Relaxed crystal structures

PbSn2O6 (P-31m), relaxed in r2SCAN+rVV10:
{"group": "P-31m", "cell": {"a": 5.348, "c": 4.537}, "sites": [["Pb", "1a", 0, 0, 0], ["Sn", "2d", "1/3", "2/3", 0.5], ["O", "6k", 0.3467, 0, 0.2601]]}

SnO2 (P-31m), relaxed in r2SCAN+rVV10:
{"group": "P-31m", "cell": {"a": 5.259, "c": 4.421}, "sites": [["Sn", "1a", 0, 0, 0], ["Sn", "2d", "1/3", "2/3", 0.5], ["O", "6k", 0.3351, 0, 0.2539]]}

SnAs2O7 (R-3), relaxed in r2SCAN+rVV10:
{"group": "R-3", "cell": {"a": 5.106, "c": 20.011}, "sites": [["Sn", "3a", 0, 0, 0], ["As", "6c", 0, 0, 0.4148], ["O", "3b", 0, 0, 0.5], ["O", "18f", 0.3068, 0.3382, 0.06]]}

PtSnO4 (P21/c), relaxed in r2SCAN+rVV10:
{"group": "P2_1/c", "cell": {"a": 5.645, "b": 4.61, "c": 5.614, "beta": 110.8}, "sites": [["Sn", "2a", 0, 0, 0], ["Pt", "2d", 0.5, 0, 0.5], ["O", "4e", 0.8395, 0.3118, 0.1515], ["O", "4e", 0.3412, 0.283, 0.6685]]}

SnGeO4 (P21/c), relaxed in r2SCAN+rVV10:
{"group": "P2_1/c", "cell": {"a": 5.439, "b": 4.608, "c": 5.453, "beta": 112.04}, "sites": [["Sn", "2a", 0, 0, 0], ["Ge", "2d", 0.5, 0, 0.5], ["O", "4e", 0.8343, 0.3297, 0.1305], ["O", "4e", 0.363, 0.2925, 0.6701]]}
